Relaxed surfaces of Y2AlGe3 (Pnma)

Miller indices refer to the conventional cell with roughly a = 6.7 Å, b = 4.2 Å, c = 17.5 Å. A slab's termination, or an adsorbate's site, needn't be the most stable one. Unless it was free, the lattice is the bulk crystal's, which may come from another functional.

A (100) slab (8 Al, 24 Ge and 16 Y atoms), relaxed in PBEsol:
48
Lattice="4.1544 0 0 0 17.4989 0 0 0 29.3183" pbc="T T F"
Ge 3.116 14.343 7.831
Ge 1.039 5.29 9.048
Y 1.039 12.507 8.98
Y 1.039 16.082 9
Al 3.116 10.322 9.056
Ge 1.039 9.135 9.387
Ge 3.116 0.702 9.567
Y 3.116 7.221 10.028
Y 3.116 3.594 10.196
Ge 3.116 14.334 10.291
Al 1.039 1.097 10.993
Ge 3.116 11.951 11.107
Ge 1.039 5.669 11.513
Al 3.116 16.507 11.581
Y 1.039 10.175 12.217
Ge 1.039 3.308 12.303
Y 1.039 13.956 12.434
Ge 3.116 8.117 12.919
Ge 1.039 16.903 12.999
Y 3.116 1.479 13.531
Y 3.116 5.199 13.564
Ge 3.116 12.016 13.658
Al 1.039 7.698 14.352
Ge 3.116 14.424 14.46
Ge 1.039 3.075 14.858
Al 3.116 9.801 14.966
Ge 1.039 5.483 15.66
Y 1.039 12.299 15.754
Y 1.039 16.02 15.787
Ge 3.116 0.596 16.319
Ge 1.039 9.382 16.4
Y 3.116 3.543 16.884
Ge 3.116 14.191 17.016
Y 3.116 7.323 17.101
Al 1.039 0.991 17.737
Ge 3.116 11.83 17.805
Ge 1.039 5.548 18.211
Al 3.116 16.402 18.325
Ge 1.039 3.165 19.027
Y 1.039 13.905 19.122
Y 1.039 10.277 19.291
Ge 1.039 16.797 19.751
Ge 3.116 8.364 19.931
Y 3.116 1.416 20.319
Y 3.116 4.992 20.338
Al 1.039 7.177 20.262
Ge 3.116 12.209 20.271
Ge 1.039 3.156 21.487

A (100) slab (8 Al, 24 Ge and 16 Y atoms), relaxed in PBEsol:
48
Lattice="4.1544 0 0 0 17.4989 0 0 0 29.8679" pbc="T T F"
Y 1.039 16.004 8.011
Ge 3.116 0.618 8.231
Ge 3.116 14.23 8.79
Y 3.116 3.487 8.937
Al 1.039 1.044 9.706
Ge 1.039 5.413 9.772
Ge 3.116 11.942 9.765
Al 3.116 16.279 10.364
Ge 1.039 3.227 10.922
Y 1.039 13.911 11.008
Y 1.039 10.332 11.066
Ge 3.116 8.14 11.311
Ge 1.039 16.873 11.706
Y 3.116 5.199 12
Y 3.116 1.438 12.26
Ge 3.116 12.141 12.311
Al 1.039 7.62 12.69
Ge 3.116 14.639 12.983
Al 3.116 9.795 13.393
Ge 1.039 3.121 13.452
Ge 1.039 5.503 14.146
Y 1.039 12.368 14.404
Y 1.039 16.039 14.548
Ge 1.039 9.392 14.773
Ge 3.116 0.642 15.094
Y 3.116 7.29 15.32
Y 3.116 3.619 15.464
Ge 3.116 14.252 15.722
Ge 3.116 11.871 16.416
Al 1.039 1.046 16.475
Ge 1.039 5.889 16.885
Al 3.116 16.369 17.178
Ge 1.039 3.391 17.557
Y 1.039 10.188 17.607
Y 1.039 13.948 17.868
Ge 3.116 8.123 18.162
Ge 1.039 16.889 18.557
Y 3.116 1.582 18.802
Y 3.116 5.162 18.859
Ge 3.116 11.977 18.946
Al 1.039 7.53 19.504
Ge 1.039 3.192 20.103
Ge 3.116 14.163 20.096
Al 3.116 9.794 20.162
Y 1.039 12.236 20.931
Ge 1.039 5.481 21.078
Ge 1.039 9.367 21.637
Y 3.116 7.255 21.857

A (101) slab (8 Al, 24 Ge and 16 Y atoms), relaxed in PBEsol:
48
Lattice="4.1544 0 0 0 18.7502 0 0 0 26.8192" pbc="T T F"
Y 1.039 7.768 7.93
Ge 3.116 9.721 8.025
Y 3.116 0.59 8.075
Ge 1.039 2.683 8.212
Ge 3.116 12.21 8.159
Ge 3.116 16.401 8.335
Ge 3.116 5.878 8.797
Y 1.039 14.166 8.813
Al 1.039 17.266 9.585
Ge 1.039 1.01 10.037
Y 1.039 10.757 9.996
Al 3.116 8.287 10.181
Al 1.039 5.789 10.281
Y 3.116 3.252 10.38
Ge 3.116 12.91 10.609
Al 3.116 15.481 10.852
Ge 1.039 8.144 11.623
Y 3.116 18.51 11.845
Ge 1.039 16.326 12.043
Ge 3.116 10.792 12.1
Ge 1.039 4.256 12.312
Ge 1.039 1.755 12.454
Y 1.039 13.386 12.665
Y 3.116 6.386 12.822
Y 1.039 9.945 13.997
Y 3.116 2.945 14.155
Ge 3.116 14.576 14.365
Ge 3.116 12.075 14.507
Ge 1.039 5.539 14.719
Ge 3.116 0.005 14.776
Y 1.039 16.571 14.975
Ge 3.116 8.187 15.197
Al 1.039 0.85 15.968
Ge 1.039 3.421 16.21
Y 1.039 13.079 16.439
Al 3.116 10.542 16.538
Al 1.039 8.044 16.638
Y 3.116 5.574 16.823
Ge 3.116 15.321 16.782
Al 3.116 17.816 17.234
Y 3.116 2.165 18.006
Ge 1.039 10.453 18.022
Ge 1.039 18.681 18.484
Ge 3.116 13.648 18.608
Ge 1.039 4.121 18.66
Y 1.039 15.741 18.744
Ge 1.039 6.61 18.795
Y 3.116 8.563 18.889

A (210) slab (16 Al, 48 Ge and 32 Y atoms), relaxed in PBEsol:
96
Lattice="10.6956 0 0 0 17.4989 0 0 0 24.9519" pbc="T T F"
Ge 8.277 9.361 7.841
Ge 2.929 16.887 7.841
Al 0.033 9.774 7.869
Al 5.381 16.474 7.869
Ge 5.554 11.854 8.001
Ge 0.206 14.394 8.001
Ge 3.448 3.297 8.22
Ge 8.796 5.452 8.22
Ge 0.907 12.09 8.411
Y 8.568 12.295 8.41
Y 3.22 13.953 8.41
Ge 6.255 14.159 8.411
Y 3.177 10.28 8.509
Y 8.525 15.968 8.509
Y 6.469 3.574 8.822
Y 1.121 5.175 8.822
Ge 9.541 3.182 8.941
Ge 4.193 5.567 8.941
Y 1.243 1.552 8.98
Y 6.591 7.198 8.98
Ge 6.747 0.648 9.112
Ge 1.399 8.101 9.112
Al 4.294 1.162 9.331
Al 9.642 7.588 9.331
Al 7.594 9.916 10.232
Al 2.247 16.333 10.232
Ge 5.165 9.351 10.452
Ge 10.512 16.897 10.452
Ge 2.423 11.87 10.712
Ge 7.77 14.378 10.712
Y 5.398 12.33 10.946
Y 0.05 13.919 10.946
Y 0.049 10.196 11.007
Y 5.397 16.053 11.007
Ge 0.242 3.339 11.096
Ge 5.589 5.41 11.096
Y 8.554 1.473 11.274
Y 3.217 3.576 11.348
Y 8.565 5.174 11.348
Y 3.206 7.276 11.274
Ge 8.381 12.054 11.341
Ge 3.033 14.194 11.341
Ge 6.081 2.942 11.569
Ge 0.733 5.807 11.569
Ge 3.433 0.598 11.778
Ge 8.78 8.151 11.778
Al 1.004 1.116 12.153
Al 6.352 7.634 12.153
Al 4.344 9.865 12.799
Al 9.692 16.383 12.799
Ge 1.915 9.348 13.174
Ge 7.263 16.9 13.174
Ge 9.962 11.691 13.383
Ge 4.614 14.557 13.383
Ge 7.663 3.304 13.611
Ge 2.315 5.445 13.611
Y 2.131 12.325 13.604
Y 7.478 13.923 13.604
Y 7.49 10.223 13.678
Y 2.142 16.026 13.678
Y 5.299 1.446 13.945
Y 10.646 7.303 13.945
Ge 5.106 12.089 13.856
Ge 10.454 14.16 13.856
Y 10.646 3.58 14.006
Y 5.298 5.169 14.006
Ge 2.925 3.121 14.24
Ge 8.273 5.629 14.24
Ge 0.183 0.602 14.5
Ge 5.531 8.148 14.5
Al 8.449 1.166 14.72
Al 3.101 7.583 14.72
Al 1.054 9.911 15.621
Al 6.402 16.337 15.621
Ge 9.296 9.398 15.839
Ge 3.948 16.851 15.839
Y 4.104 10.301 15.972
Ge 6.502 11.932 16.011
Ge 1.154 14.316 16.011
Y 9.452 15.947 15.972
Y 9.575 12.324 16.13
Y 4.227 13.925 16.13
Y 2.171 1.531 16.443
Y 7.519 7.219 16.443
Ge 4.441 3.34 16.541
Y 7.475 3.546 16.542
Y 2.128 5.204 16.542
Ge 9.788 5.409 16.541
Ge 1.9 12.047 16.732
Ge 7.248 14.201 16.732
Ge 10.489 3.105 16.95
Ge 5.142 5.645 16.95
Ge 7.766 0.612 17.111
Al 5.315 1.025 17.082
Al 10.663 7.725 17.082
Ge 2.419 8.138 17.111

A (001) slab (4 Al, 12 Ge and 8 Y atoms), relaxed in PBEsol with the first 12 atoms held:
24
Lattice="4.1544 0 0 0 6.735 0 0 0 31.2846" pbc="T T F"
Ge 3.116 3.093 12.133
Ge 3.116 5.721 12.441
Y 1.039 1.099 12.714
Y 1.039 4.466 14.304
Ge 3.116 2.353 14.577
Ge 3.116 6.461 14.885
Y 1.039 1.135 16.399
Al 3.116 3.687 16.747
Ge 1.039 5.057 17.27
Ge 3.116 1.678 18.498
Al 1.039 3.048 19.02
Y 3.116 5.6 19.368
Al 1.039 6.563 7.828
Y 3.116 2.165 7.891
Ge 3.116 5.115 8.345
Ge 1.039 1.688 9.837
Al 3.116 0.229 10.224
Y 1.039 4.49 10.555
Ge 1.039 0.114 21.05
Ge 1.039 4.299 21.245
Y 3.116 2.154 21.523
Y 3.116 5.513 23.092
Ge 1.039 0.866 23.486
Ge 1.039 3.369 23.578

A (103) slab (12 Al, 36 Ge and 24 Y atoms), relaxed in PBEsol:
72
Lattice="4.1544 0 0 0 26.7292 0 0 0 32.4537" pbc="T T F"
Ge 1.039 25.091 7.729
Y 3.116 23.204 8.586
Y 3.116 26.593 9.376
Ge 1.039 24.522 10.138
Y 3.116 3.875 10.161
Ge 3.116 20.757 10.241
Ge 1.039 1.807 10.263
Al 1.039 22.106 10.922
Ge 3.116 6.641 11.075
Al 3.116 9.13 11.165
Y 1.039 18.96 11.608
Ge 1.039 26.396 11.839
Ge 3.116 16.869 11.944
Ge 1.039 3.741 12.038
Ge 1.039 10.082 12.246
Al 1.039 7.405 12.34
Y 3.116 24.286 12.286
Y 3.116 1.483 12.767
Al 3.116 21.105 12.956
Ge 3.116 14.637 13.07
Ge 1.039 22.486 13.51
Y 1.039 12.662 13.633
Y 3.116 5.083 13.739
Ge 3.116 18.659 13.723
Y 3.116 9.031 14.308
Y 1.039 16.482 14.272
Ge 1.039 2.958 14.422
Ge 3.116 25.905 14.685
Ge 1.039 6.862 14.895
Al 1.039 0.524 15.135
Y 1.039 20.094 15.33
Ge 3.116 11.715 15.503
Al 3.116 14.356 15.595
Ge 3.116 22.032 15.949
Y 1.039 24.115 15.937
Ge 3.116 17.74 16.081
Ge 1.039 8.989 16.373
Y 3.116 2.615 16.517
Ge 1.039 4.697 16.504
Al 1.039 12.374 16.859
Ge 1.039 15.015 16.951
Y 3.116 6.635 17.124
Al 3.116 26.205 17.319
Ge 3.116 19.867 17.559
Ge 1.039 0.824 17.768
Ge 3.116 23.772 18.032
Y 1.039 17.698 18.145
Y 3.116 10.247 18.182
Ge 1.039 8.07 18.731
Y 1.039 21.647 18.714
Y 3.116 14.067 18.821
Ge 3.116 4.244 18.944
Ge 1.039 12.092 19.384
Al 1.039 5.624 19.498
Y 1.039 25.246 19.687
Al 3.116 19.324 20.114
Y 1.039 2.443 20.168
Ge 3.116 16.647 20.208
Ge 3.116 22.989 20.416
Ge 1.039 9.86 20.509
Ge 3.116 0.333 20.615
Y 3.116 7.769 20.845
Al 1.039 17.599 21.289
Ge 1.039 20.089 21.378
Al 3.116 4.624 21.532
Ge 1.039 5.972 22.213
Ge 3.116 24.922 22.191
Ge 3.116 2.208 22.316
Y 1.039 22.855 22.293
Y 1.039 0.137 23.078
Y 1.039 3.526 23.868
Ge 3.116 1.638 24.724
